Relaxed surfaces of Te3Ta2 (R-3m)

Miller indices refer to the conventional cell with roughly a = 3.6 Å, c = 32.4 Å. A slab's termination, or an adsorbate's site, needn't be the most stable one. Unless it was free, the lattice is the bulk crystal's, which may come from another functional.

A (0001) slab (2 Ta and 3 Te atoms), relaxed in r2SCAN:
5
Lattice="3.5669 0 0 -1.7834 3.089 0 0 0 22.6335" pbc="T T F"
Te 0 0 7.452
Ta 0 2.059 9.303
Te 0 0 11.317
Ta 1.783 1.03 13.33
Te 0 0 15.181
